Relaxed structures from a DFT study of these cases:
- a Si vacancy with added 3 H near the interface of SiO2 on the polar faces of 4H-SiC
- a Si vacancy near the interface of SiO2 on the polar faces of 4H-SiC

They can include metastable forms and reference structures, such as a clean host or a free molecule. Learned potentials proposed many of the starting structures, and made any amorphous part.

A periodic cell (C91H11O63Si119, net moment 1 μB), relaxed in r2SCAN:
284
Lattice="11.0972 0 0 -0.4268 11.089 0 -0.8096 0.6209 25.9901" pbc="T T T"
C 4.06 4.634 0.492
C 4.928 1.633 0.634
C 3.17 7.624 0.616
C 10.848 0.109 0.747
C 7.959 1.039 0.721
C 1.883 2.381 0.743
C 0.97 5.299 0.713
C 6.157 6.861 0.686
C 8.275 9.024 0.688
C 2.315 10.558 0.743
C 10.011 3.049 0.769
C 7.031 3.888 0.762
C 9.181 6.064 0.801
C 0.182 8.286 0.787
C 5.302 9.814 0.769
Si 3.623 2.897 1.219
Si 2.753 5.851 1.157
Si 6.594 2.173 1.332
Si 5.737 5.128 1.28
Si 7.853 7.319 1.339
Si 4.877 8.083 1.319
Si 1.894 8.816 1.329
Si 7.032 10.318 1.255
Si 4.031 11.04 1.347
Si 1.457 0.66 1.362
Si 0.603 3.577 1.368
Si 8.736 4.314 1.376
Si -0.227 6.583 1.42
Si 9.982 9.497 1.361
Si 9.631 1.363 1.479
C 3.618 2.896 3.146
C 2.75 5.841 3.112
C 1.466 0.667 3.243
C 6.594 2.148 3.219
C 0.617 3.607 3.247
C 8.735 4.353 3.249
C 5.728 5.109 3.181
C 7.875 7.317 3.222
C 4.878 8.07 3.203
C 1.904 8.804 3.218
C 9.999 9.519 3.242
C 7.033 10.309 3.177
C 4.033 11.034 3.227
C 9.601 1.386 3.315
C -0.222 6.569 3.273
Si 6.17 0.427 3.845
Si 3.182 1.177 3.84
Si 5.308 3.382 3.826
Si 2.339 4.122 3.805
Si 7.438 5.591 3.841
Si 4.449 6.339 3.81
Si 1.496 7.07 3.837
Si 6.591 8.568 3.824
Si 0.208 1.894 3.906
Si 8.297 2.63 3.877
Si 10.444 4.842 3.879
Si 9.583 7.803 3.874
Si 3.607 9.304 3.851
Si 0.617 10.026 3.864
Si 8.726 10.749 3.883
C 6.17 0.415 5.738
C 3.18 1.173 5.742
C 5.311 3.374 5.726
C 2.341 4.121 5.717
C 7.443 5.593 5.732
C 4.456 6.341 5.717
C 1.494 7.072 5.733
C 6.591 8.563 5.726
C 3.609 9.302 5.748
C 0.199 1.897 5.782
C 8.296 2.63 5.759
C 10.443 4.849 5.76
C 9.588 7.807 5.756
C 0.619 10.031 5.758
C 8.726 10.754 5.764
Si 5.73 5.102 6.343
Si 7.87 7.325 6.348
Si 1.48 0.669 6.392
Si 9.578 1.394 6.378
Si 6.585 2.134 6.367
Si 3.611 2.891 6.373
Si 0.639 3.627 6.371
Si 8.728 4.36 6.365
Si 2.762 5.838 6.364
Si -0.214 6.578 6.364
Si 4.885 8.065 6.367
Si 1.904 8.801 6.371
Si 10.01 9.531 6.389
Si 7.018 10.278 6.38
Si 4.033 11.029 6.372
C 8.733 4.358 8.245
C 5.73 5.099 8.221
C -0.208 6.584 8.244
C 7.872 7.33 8.22
C 1.478 0.672 8.284
C 9.578 1.393 8.252
C 6.582 2.123 8.253
C 3.612 2.888 8.275
C 0.644 3.629 8.252
C 2.761 5.834 8.256
C 4.894 8.065 8.281
C 1.902 8.807 8.256
C 10.009 9.536 8.277
C 7.02 10.283 8.267
C 4.029 11.031 8.263
Si 10.04 3.108 8.849
Si 6.995 3.852 8.834
Si 9.167 6.115 8.828
Si 7.876 0.915 8.913
Si 4.88 1.656 8.932
Si 1.909 2.403 8.919
Si 4.037 4.611 8.907
Si 1.058 5.347 8.906
Si 6.181 6.81 8.861
Si 3.175 7.564 8.884
Si 0.2 8.306 8.899
Si 8.292 9.044 8.898
Si 5.311 9.81 8.895
Si 2.332 10.526 8.907
Si -0.665 11.267 8.904
C 10.051 3.095 10.713
C 6.996 3.824 10.689
C 9.171 6.12 10.682
C 6.251 6.722 10.732
C 2.978 7.511 10.734
C 7.884 0.916 10.83
C 1.906 2.412 10.829
C 4.045 4.612 10.821
C 1.05 5.334 10.822
C 0.183 8.305 10.796
C 8.286 9.042 10.8
C 5.318 9.91 10.776
C 2.325 10.535 10.803
C -0.671 11.277 10.799
C 4.874 1.67 10.868
Si 8.735 4.354 11.11
H 5.45 7.36 11.093
H 5.004 8.919 11.087
Si 1.467 0.681 11.414
Si 5.785 5.053 11.399
Si -0.25 6.563 11.403
Si 7.891 7.298 11.408
Si 1.889 8.826 11.443
Si 10.003 9.55 11.402
Si 9.586 1.429 11.456
Si 6.609 2.153 11.454
Si 3.598 2.91 11.501
Si 0.601 3.618 11.461
Si 2.771 5.828 11.471
Si 7.023 10.28 11.458
Si 4.008 11.031 11.488
H 4.912 8.163 12.602
C 8.736 4.345 12.836
C 1.472 0.683 13.274
C 5.812 5.085 13.29
C -0.282 6.539 13.309
C 7.895 7.28 13.317
C 1.884 8.805 13.321
C 10.012 9.564 13.272
C 9.584 1.458 13.438
C 6.619 2.176 13.389
C 0.564 3.63 13.418
C 2.788 5.863 13.374
C 7.018 10.276 13.357
C 4.013 10.987 13.419
C 3.58 2.926 13.468
C 4.915 8.074 13.692
Si 7.635 5.441 13.82
Si 8.355 2.882 13.892
Si 10.195 4.797 13.863
Si 1.424 7.076 13.911
Si 9.602 7.822 13.866
Si 0.61 10.053 13.899
Si 8.732 10.785 13.947
Si 6.164 0.431 13.982
Si 3.158 1.156 13.973
Si 0.224 1.879 14.007
Si 5.346 3.407 13.975
Si 4.548 6.283 13.99
Si 2.246 4.197 14.054
Si 6.685 8.539 14.061
Si 3.527 9.248 14.136
C 8.721 4.406 15.163
H 1.272 7.137 15.36
O 9.586 7.967 15.5
O 0.65 10.225 15.546
O 6.049 0.438 15.6
O 2.952 1.035 15.606
O 5.508 3.58 15.614
O 4.764 6.096 15.613
O 8.769 10.543 15.584
O 0.431 1.67 15.671
O 1.996 4.478 15.674
O 7.052 8.581 15.679
O 3.228 9.013 15.746
Si 1.528 0.549 16.239
H 8.703 4.444 16.249
Si 8.555 9.035 16.175
Si 5.173 4.848 16.564
H 10.393 1.762 17.094
Si 2.395 5.11 17.122
O 2.446 6.727 17.131
Si 6.212 0.766 17.161
Si 3.042 8.242 17.174
O 7.446 1.796 17.322
O 3.862 4.51 17.45
O 6.267 5.225 17.686
O 8.825 8.986 17.742
O 4.882 1.489 17.76
O 4.527 8.187 17.801
O 1.238 11.485 17.838
O 6.061 10.426 17.888
O 10.014 1.538 17.956
O 2.042 9.056 18.153
O 1.481 4.555 18.338
Si 8.605 2.162 18.391
O 8.725 3.783 18.529
Si 5.573 9.074 18.642
O 8.951 6.495 18.711
Si 8.405 8.005 18.955
O 6.791 8.083 19.021
Si 1.459 10.323 18.976
Si 4.545 2.214 19.176
O 2.977 2.58 19.315
Si 5.879 5.03 19.289
O 5.465 3.484 19.487
Si 8.704 5.088 19.493
Si 1.867 3.689 19.67
H 4.838 5.948 19.74
O 0.035 10.057 19.677
O 8.155 1.455 19.778
O 4.848 9.536 19.998
O 0.512 2.987 20.218
O 7.232 5.236 20.154
O 2.495 10.663 20.197
O 4.97 1.141 20.298
O 9.033 8.597 20.309
O 9.807 4.884 20.649
Si 4.052 10.748 20.687
Si 10.072 9.711 20.845
O 2.42 4.654 20.881
Si 8.651 1.182 21.286
Si -0.528 3.612 21.307
O 9.233 11.001 21.341
O 9.495 2.497 21.735
O 1.046 6.71 21.75
O -0.234 9.042 22.091
O 7.33 0.945 22.211
Si 1.642 5.259 22.176
O 4.513 10.656 22.238
O 0.401 4.231 22.506
Si 0.189 7.646 22.758
Si 5.613 11.523 23.071
O 9.959 6.802 23.195
O 2.529 5.525 23.504
O 5.212 1.571 23.832
O 1.138 7.916 24.048
O 8.83 4.461 24.086
O 4.096 3.702 24.21
O 9.767 2.032 24.306
O 5.081 5.988 24.3
O 3.934 8.179 24.258
O 6.675 8.247 24.265
O 2.386 10.115 24.322
O 8.707 10.374 24.321
O 6.16 10.656 24.307
O -0.003 11.234 24.319
O 2.613 1.584 24.355
Si 9.587 5.878 24.461
Si 3.677 5.18 24.598
Si 4.064 2.208 24.743
Si 5.321 7.512 24.809
Si 2.441 8.56 24.758
Si 7.316 9.669 24.826
Si 1.496 11.317 24.891
Si 9.631 11.625 24.874
Si 8.797 3.122 25.032
O 7.445 2.14 25.311
O -0.096 5.664 25.273
O 8.544 6.763 25.343
H 0.992 3.014 25.637
H 6.254 4.497 25.658
H -0.646 8.86 25.682
H 4.459 10.445 25.666

A periodic cell (C91H11O63Si119, charge +1), relaxed in r2SCAN:
284
Lattice="11.0972 0 0 -0.4268 11.089 0 -0.8096 0.6209 25.9901" pbc="T T T"
C 4.061 4.633 0.49
C 4.93 1.633 0.633
C 3.172 7.623 0.613
C 10.85 0.109 0.745
C 7.961 1.039 0.716
C 1.885 2.38 0.74
C 0.971 5.298 0.708
C 6.159 6.861 0.684
C 8.277 9.024 0.686
C 2.317 10.557 0.741
C 10.012 3.048 0.767
C 7.032 3.887 0.76
C 9.184 6.063 0.797
C 0.185 8.286 0.786
C 5.303 9.814 0.766
Si 2.754 5.851 1.149
Si 3.624 2.897 1.213
Si 7.034 10.319 1.247
Si 6.594 2.172 1.326
Si 5.737 5.128 1.273
Si 7.854 7.319 1.332
Si 4.878 8.083 1.312
Si 1.898 8.816 1.323
Si 4.032 11.04 1.342
Si 1.459 0.659 1.357
Si 0.603 3.576 1.362
Si 8.737 4.314 1.37
Si -0.225 6.583 1.415
Si 9.983 9.497 1.355
Si 9.633 1.362 1.474
C 3.619 2.895 3.145
C 2.75 5.84 3.11
C 1.468 0.666 3.242
C 6.596 2.148 3.218
C 0.618 3.606 3.245
C 8.736 4.353 3.247
C 5.729 5.108 3.179
C 7.877 7.317 3.219
C 4.879 8.069 3.2
C 1.906 8.803 3.217
C 10.002 9.519 3.24
C 7.035 10.309 3.175
C 4.035 11.033 3.227
C 9.602 1.386 3.313
C -0.22 6.568 3.271
Si 6.172 0.427 3.84
Si 3.184 1.176 3.835
Si 5.308 3.382 3.818
Si 2.34 4.121 3.799
Si 7.439 5.591 3.832
Si 4.448 6.339 3.801
Si 1.497 7.069 3.831
Si 6.592 8.569 3.814
Si 3.609 9.303 3.846
Si 0.211 1.893 3.901
Si 8.299 2.63 3.871
Si 10.445 4.841 3.872
Si 9.584 7.803 3.865
Si 0.62 10.025 3.859
Si 8.729 10.749 3.876
C 6.172 0.415 5.738
C 3.184 1.169 5.742
C 5.312 3.373 5.725
C 2.343 4.118 5.716
C 7.443 5.594 5.73
C 4.453 6.341 5.713
C 1.494 7.07 5.732
C 6.591 8.565 5.721
C 0.202 1.894 5.781
C 8.298 2.63 5.758
C 10.444 4.847 5.758
C 9.591 7.808 5.753
C 3.611 9.3 5.751
C 0.623 10.029 5.758
C 8.73 10.754 5.761
Si 5.727 5.104 6.328
Si 7.871 7.329 6.331
Si 1.484 0.666 6.388
Si 9.582 1.395 6.371
Si 6.587 2.135 6.362
Si 3.612 2.887 6.368
Si 0.64 3.624 6.365
Si 8.728 4.36 6.356
Si 2.76 5.835 6.358
Si -0.215 6.576 6.356
Si 4.89 8.061 6.357
Si 1.906 8.797 6.369
Si 10.015 9.532 6.382
Si 7.023 10.28 6.372
Si 4.037 11.027 6.37
C 8.729 4.361 8.243
C 5.72 5.096 8.214
C -0.21 6.583 8.242
C 7.879 7.342 8.21
C 1.484 0.667 8.285
C 9.582 1.395 8.251
C 6.583 2.125 8.255
C 3.612 2.882 8.276
C 0.643 3.624 8.251
C 2.753 5.83 8.255
C 4.887 8.066 8.287
C 1.905 8.798 8.259
C 10.016 9.538 8.275
C 7.027 10.288 8.264
C 4.035 11.024 8.267
Si 10.039 3.109 8.846
Si 6.992 3.859 8.822
Si 9.162 6.117 8.813
Si 6.191 6.807 8.839
Si 7.883 0.922 8.909
Si 4.883 1.651 8.934
Si 1.909 2.398 8.918
Si 4.027 4.604 8.901
Si 1.049 5.339 8.902
Si 3.167 7.55 8.89
Si 0.201 8.303 8.897
Si 8.302 9.055 8.891
Si 5.326 9.809 8.897
Si 2.337 10.518 8.909
Si -0.659 11.269 8.902
C 10.048 3.101 10.716
C 6.985 3.842 10.681
C 9.165 6.123 10.669
C 6.374 6.633 10.686
C 7.894 0.943 10.829
C 1.904 2.41 10.829
C 4.024 4.606 10.819
C 1.031 5.329 10.819
C 3.076 7.514 10.767
C 0.191 8.304 10.796
C 8.299 9.063 10.798
C 5.359 9.9 10.778
C 2.332 10.521 10.804
C -0.666 11.282 10.799
C 4.875 1.651 10.872
Si 8.726 4.363 11.11
H 4.079 7.737 11.123
H 5.2 8.872 11.092
Si 1.474 0.677 11.418
Si 5.734 5.072 11.434
Si -0.25 6.577 11.417
Si 7.898 7.345 11.444
Si 1.89 8.808 11.439
Si 10.019 9.556 11.408
Si 9.593 1.438 11.466
Si 6.594 2.156 11.47
Si 3.593 2.897 11.511
Si 0.595 3.62 11.467
Si 2.734 5.825 11.469
Si 7.04 10.311 11.467
Si 4.014 11.002 11.5
H 4.984 8.147 12.604
C 8.732 4.351 12.837
C 1.478 0.682 13.274
C 5.808 5.088 13.303
C -0.284 6.542 13.313
C 7.9 7.288 13.332
C 1.889 8.799 13.317
C 10.02 9.567 13.275
C 9.588 1.462 13.442
C 6.618 2.18 13.394
C 0.564 3.631 13.419
C 2.784 5.862 13.372
C 7.027 10.284 13.362
C 4.019 10.98 13.422
C 3.58 2.923 13.472
C 4.933 8.07 13.693
Si 7.634 5.446 13.827
Si 8.356 2.884 13.896
Si 10.196 4.798 13.865
Si 1.425 7.076 13.921
Si 9.611 7.83 13.882
Si 0.62 10.053 13.904
Si 6.167 0.432 13.994
Si 3.161 1.151 13.981
Si 0.231 1.879 14.014
Si 5.343 3.405 13.99
Si 4.543 6.285 14.003
Si 8.741 10.79 13.957
Si 2.244 4.198 14.064
Si 6.692 8.55 14.082
Si 3.534 9.241 14.136
C 8.72 4.409 15.159
H 1.268 7.135 15.368
O 9.593 7.973 15.51
O 0.659 10.224 15.547
O 6.05 0.441 15.606
O 2.958 1.028 15.609
O 5.512 3.585 15.62
O 4.758 6.094 15.619
O 8.783 10.547 15.59
O 0.441 1.671 15.67
O 1.99 4.479 15.676
O 7.064 8.591 15.691
O 3.236 8.992 15.738
Si 1.535 0.547 16.25
H 8.701 4.448 16.246
Si 8.567 9.044 16.194
Si 5.169 4.849 16.579
H 10.407 1.785 17.114
Si 2.388 5.107 17.132
O 2.445 6.724 17.131
Si 6.217 0.766 17.172
Si 3.047 8.236 17.18
O 7.453 1.795 17.318
O 3.856 4.504 17.45
O 6.264 5.23 17.694
O 4.887 1.489 17.765
O 4.533 8.184 17.799
O 8.837 8.992 17.757
O 1.239 11.485 17.844
O 6.066 10.422 17.887
O 10.016 1.536 17.963
O 2.048 9.061 18.146
O 1.475 4.548 18.342
Si 8.607 2.164 18.395
O 8.727 3.787 18.52
Si 5.577 9.071 18.646
O 8.955 6.495 18.71
Si 8.41 8.003 18.967
O 6.796 8.081 19.02
Si 1.461 10.319 18.983
Si 4.547 2.212 19.183
O 2.98 2.578 19.315
Si 5.884 5.029 19.301
O 5.469 3.482 19.488
Si 8.711 5.088 19.492
Si 1.867 3.682 19.676
O 0.035 10.049 19.675
O 8.152 1.459 19.779
H 4.842 5.946 19.752
O 4.848 9.534 19.998
O 0.515 2.977 20.224
O 7.241 5.234 20.158
O 2.496 10.657 20.202
O 4.971 1.136 20.301
O 9.035 8.592 20.321
O 9.816 4.881 20.643
Si 4.053 10.744 20.691
Si 10.075 9.711 20.849
O 2.42 4.653 20.881
Si 8.651 1.182 21.287
Si -0.526 3.609 21.31
O 9.236 11.004 21.338
O 9.493 2.499 21.738
O 1.048 6.712 21.748
O -0.228 9.048 22.096
O 7.333 0.941 22.213
Si 1.642 5.26 22.174
O 4.516 10.65 22.241
O 0.401 4.232 22.509
Si 0.192 7.648 22.755
Si 5.615 11.52 23.071
O 9.961 6.805 23.192
O 2.529 5.526 23.503
O 5.214 1.567 23.832
O 1.138 7.915 24.05
O 8.828 4.463 24.086
O 4.101 3.701 24.21
O 9.768 2.032 24.305
O 5.085 5.987 24.3
O 3.937 8.179 24.256
O 6.681 8.244 24.263
O 2.391 10.115 24.321
O 8.71 10.372 24.32
O 6.161 10.655 24.311
O -0.001 11.232 24.318
O 2.613 1.586 24.355
Si 9.588 5.879 24.454
Si 3.679 5.18 24.591
Si 4.066 2.207 24.737
Si 5.324 7.511 24.802
Si 2.443 8.56 24.751
Si 7.318 9.667 24.821
Si 1.498 11.317 24.885
Si 9.633 11.624 24.868
Si 8.797 3.123 25.026
O 7.445 2.14 25.311
O -0.097 5.663 25.272
O 8.549 6.766 25.342
H 0.993 3.013 25.635
H 6.254 4.497 25.655
H -0.642 8.86 25.681
H 4.46 10.445 25.664

A periodic cell (C91H11O63Si119, charge +1), relaxed in r2SCAN:
284
Lattice="11.0972 0 0 -0.4268 11.089 0 -0.8096 0.6209 25.9901" pbc="T T T"
C 4.061 4.635 0.49
C 4.929 1.635 0.632
C 3.172 7.625 0.613
C 10.85 0.11 0.744
C 7.961 1.04 0.716
C 1.885 2.382 0.741
C 0.971 5.3 0.708
C 6.159 6.862 0.684
C 8.277 9.025 0.685
C 2.317 10.559 0.74
C 10.013 3.05 0.767
C 7.032 3.889 0.761
C 9.184 6.064 0.797
C 0.184 8.288 0.784
C 5.303 9.815 0.766
Si 2.754 5.854 1.15
Si 3.625 2.899 1.214
Si 7.033 10.32 1.247
Si 6.594 2.174 1.327
Si 5.737 5.13 1.275
Si 7.853 7.321 1.333
Si 4.878 8.084 1.313
Si 1.896 8.818 1.322
Si 4.032 11.042 1.341
Si 1.458 0.661 1.356
Si 0.604 3.578 1.362
Si 8.737 4.315 1.37
Si -0.225 6.585 1.415
Si 9.983 9.498 1.355
Si 9.633 1.364 1.474
C 3.62 2.898 3.146
C 2.752 5.842 3.111
C 1.468 0.668 3.241
C 6.595 2.149 3.217
C 0.619 3.608 3.245
C 8.737 4.354 3.246
C 5.73 5.11 3.181
C 7.878 7.317 3.219
C 4.88 8.071 3.201
C 1.906 8.804 3.215
C 10.002 9.52 3.239
C 7.035 10.31 3.174
C 4.035 11.034 3.225
C 9.603 1.387 3.313
C -0.22 6.57 3.271
Si 6.172 0.428 3.839
Si 3.183 1.179 3.834
Si 5.309 3.385 3.821
Si 2.34 4.125 3.801
Si 7.44 5.592 3.836
Si 4.449 6.342 3.806
Si 1.497 7.071 3.831
Si 6.592 8.569 3.816
Si 3.608 9.305 3.844
Si 0.211 1.895 3.901
Si 8.299 2.631 3.871
Si 10.446 4.843 3.873
Si 9.585 7.804 3.867
Si 0.619 10.027 3.858
Si 8.728 10.75 3.875
C 6.171 0.415 5.737
C 3.182 1.174 5.742
C 5.314 3.377 5.726
C 2.344 4.122 5.718
C 7.446 5.593 5.731
C 4.457 6.342 5.72
C 1.495 7.072 5.731
C 6.593 8.562 5.723
C 3.609 9.301 5.745
C 0.202 1.897 5.781
C 8.298 2.63 5.757
C 10.445 4.848 5.757
C 9.592 7.807 5.752
C 0.622 10.031 5.756
C 8.729 10.755 5.76
Si 5.735 5.106 6.341
Si 7.876 7.325 6.341
Si 1.481 0.668 6.388
Si 9.581 1.394 6.371
Si 6.588 2.135 6.36
Si 3.614 2.891 6.369
Si 0.641 3.627 6.368
Si 8.731 4.359 6.36
Si 2.763 5.839 6.363
Si -0.212 6.577 6.357
Si 4.889 8.069 6.359
Si 1.904 8.799 6.367
Si 10.014 9.531 6.382
Si 7.023 10.276 6.367
Si 4.035 11.025 6.361
C 9.58 1.392 8.249
C 8.734 4.357 8.244
C 5.731 5.106 8.224
C -0.207 6.581 8.24
C 7.878 7.332 8.215
C 1.48 0.672 8.284
C 6.583 2.124 8.251
C 3.614 2.888 8.276
C 0.645 3.627 8.252
C 2.759 5.836 8.26
C 4.888 8.06 8.288
C 1.898 8.802 8.256
C 10.012 9.537 8.273
C 7.029 10.282 8.26
C 4.022 11.03 8.261
Si 10.041 3.105 8.847
Si 6.998 3.855 8.832
Si 9.172 6.113 8.824
Si 7.88 0.918 8.904
Si 4.885 1.652 8.923
Si 1.911 2.401 8.918
Si 4.04 4.611 8.907
Si 1.056 5.344 8.906
Si 6.195 6.817 8.862
Si 3.164 7.565 8.89
Si 0.195 8.303 8.895
Si 8.301 9.043 8.89
Si 5.322 9.814 8.882
Si 2.327 10.521 8.905
Si -0.663 11.267 8.902
C 10.051 3.093 10.712
C 6.988 3.836 10.689
C 9.182 6.114 10.679
C 6.275 6.75 10.732
C 5.364 10.058 10.742
C 7.886 0.932 10.824
C 1.905 2.41 10.829
C 4.047 4.605 10.821
C 1.054 5.335 10.821
C 3.064 7.547 10.767
C 0.168 8.3 10.793
C 8.289 9.042 10.796
C 2.31 10.521 10.803
C -0.67 11.275 10.799
C 4.886 1.645 10.858
Si 8.735 4.354 11.113
H 5.577 7.499 11.095
H 4.024 7.906 11.121
Si 1.462 0.68 11.419
Si 5.776 5.078 11.408
Si -0.251 6.559 11.407
Si 7.915 7.291 11.413
Si 1.854 8.805 11.437
Si 10.005 9.55 11.406
Si 9.601 1.427 11.467
Si 6.608 2.158 11.465
Si 3.581 2.904 11.517
Si 0.599 3.624 11.466
Si 2.754 5.834 11.469
Si 7.047 10.274 11.489
Si 3.967 10.986 11.531
H 4.968 8.23 12.598
C 8.737 4.344 12.838
C 1.474 0.684 13.276
C 5.814 5.092 13.289
C -0.281 6.537 13.31
C 7.902 7.281 13.32
C 1.881 8.801 13.317
C 10.015 9.565 13.274
C 9.587 1.459 13.442
C 6.618 2.178 13.392
C 0.566 3.631 13.418
C 2.79 5.867 13.369
C 7.025 10.28 13.37
C 4.008 10.984 13.434
C 3.581 2.926 13.47
C 4.928 8.091 13.684
Si 7.638 5.442 13.825
Si 8.356 2.884 13.899
Si 10.195 4.797 13.868
Si 1.422 7.074 13.919
Si 9.608 7.822 13.875
Si 0.612 10.053 13.906
Si 6.166 0.435 13.994
Si 3.153 1.159 13.987
Si 0.227 1.882 14.014
Si 5.347 3.415 13.981
Si 4.55 6.293 13.984
Si 8.742 10.787 13.96
Si 2.244 4.204 14.061
Si 6.695 8.538 14.078
Si 3.523 9.242 14.146
C 8.721 4.407 15.166
H 1.272 7.133 15.367
O 9.596 7.97 15.505
O 0.651 10.229 15.548
O 6.046 0.441 15.604
O 2.95 1.036 15.614
O 5.51 3.597 15.612
O 4.767 6.113 15.604
O 8.778 10.543 15.591
O 0.434 1.674 15.672
O 1.991 4.484 15.673
O 7.066 8.58 15.688
O 3.222 9.001 15.746
Si 8.568 9.036 16.191
Si 1.526 0.551 16.252
H 8.702 4.444 16.252
Si 5.173 4.866 16.567
H 10.401 1.786 17.112
Si 2.389 5.113 17.129
O 2.439 6.73 17.132
Si 6.216 0.766 17.171
Si 3.041 8.241 17.186
O 7.451 1.795 17.317
O 3.86 4.52 17.441
O 6.266 5.242 17.685
O 4.884 1.486 17.763
O 4.529 8.188 17.8
O 8.836 8.988 17.754
O 1.234 11.488 17.846
O 6.068 10.421 17.884
O 10.014 1.539 17.962
O 2.043 9.063 18.155
O 1.478 4.551 18.339
Si 8.604 2.165 18.394
O 8.724 3.788 18.521
Si 5.575 9.073 18.646
O 8.955 6.496 18.71
Si 8.408 8.004 18.966
O 6.794 8.083 19.021
Si 1.458 10.325 18.987
Si 4.548 2.216 19.179
O 2.981 2.584 19.311
Si 5.883 5.035 19.291
O 5.472 3.487 19.474
Si 8.708 5.089 19.492
Si 1.868 3.687 19.673
H 4.839 5.948 19.744
O 0.032 10.056 19.68
O 8.151 1.459 19.779
O 4.847 9.541 19.996
O 0.516 2.981 20.221
O 7.237 5.238 20.154
O 2.495 10.667 20.203
O 4.972 1.145 20.302
O 9.033 8.594 20.32
O 9.813 4.882 20.644
Si 4.053 10.752 20.69
O 2.421 4.656 20.88
Si 10.071 9.713 20.851
Si 8.65 1.185 21.287
Si -0.526 3.611 21.308
O 9.231 11.004 21.342
O 9.494 2.5 21.736
O 1.048 6.715 21.748
O -0.232 9.049 22.098
O 7.331 0.948 22.214
Si 1.642 5.262 22.173
O 4.514 10.656 22.24
O 0.401 4.234 22.507
Si 0.191 7.649 22.755
Si 5.615 11.523 23.071
O 9.96 6.805 23.192
O 2.529 5.529 23.503
O 5.215 1.57 23.835
O 8.828 4.463 24.086
O 1.137 7.916 24.05
O 4.098 3.703 24.209
O 9.768 2.033 24.304
O 5.085 5.987 24.3
O 3.937 8.18 24.256
O 6.681 8.245 24.263
O 2.391 10.116 24.32
O 8.71 10.373 24.319
O 6.161 10.656 24.309
O -0.001 11.233 24.317
O 2.612 1.588 24.354
Si 9.588 5.879 24.454
Si 3.678 5.182 24.591
Si 4.065 2.209 24.737
Si 5.324 7.513 24.802
Si 2.443 8.561 24.751
Si 7.318 9.668 24.82
Si 1.498 11.318 24.884
Si 9.633 11.625 24.867
Si 8.797 3.123 25.026
O 7.446 2.14 25.311
O -0.096 5.663 25.272
O 8.55 6.767 25.342
H 0.994 3.015 25.635
H 6.253 4.499 25.656
H -0.643 8.86 25.679
H 4.46 10.446 25.664
